Relaxed structures: Ni3PdPt4Bi8

In Ni3PdPt4Bi8, every Pt atom was replaced by Ru or Au. Each began in the structure of Ni3PdPt4Bi8, and the atoms and the lattice relaxed within its symmetry.

Ni3PdRu4Bi8 (P-3m1), unstable to distortion according to a learned potential, relaxed in PBEsol (VASP):
{"group": "P-3m1", "cell": {"a": 8.214, "c": 5.497}, "sites": [["Bi", "2d", "1/3", "2/3", 0.7574], ["Bi", "6i", 0.1697, 0.3393, 0.2517], ["Ni", "3e", 0, 0.5, 0], ["Pd", "1a", 0, 0, 0], ["Ru", "1b", 0, 0, 0.5], ["Ru", "3f", 0, 0.5, 0.5]]}

Ni3PdAu4Bi8 (P-3m1), relaxed in PBEsol (VASP):
{"group": "P-3m1", "cell": {"a": 8.722, "c": 5.435}, "sites": [["Au", "1b", 0, 0, 0.5], ["Au", "3f", 0, 0.5, 0.5], ["Bi", "2d", "1/3", "2/3", 0.7873], ["Bi", "6i", 0.1708, 0.3416, 0.2171], ["Ni", "3e", 0, 0.5, 0], ["Pd", "1a", 0, 0, 0]]}
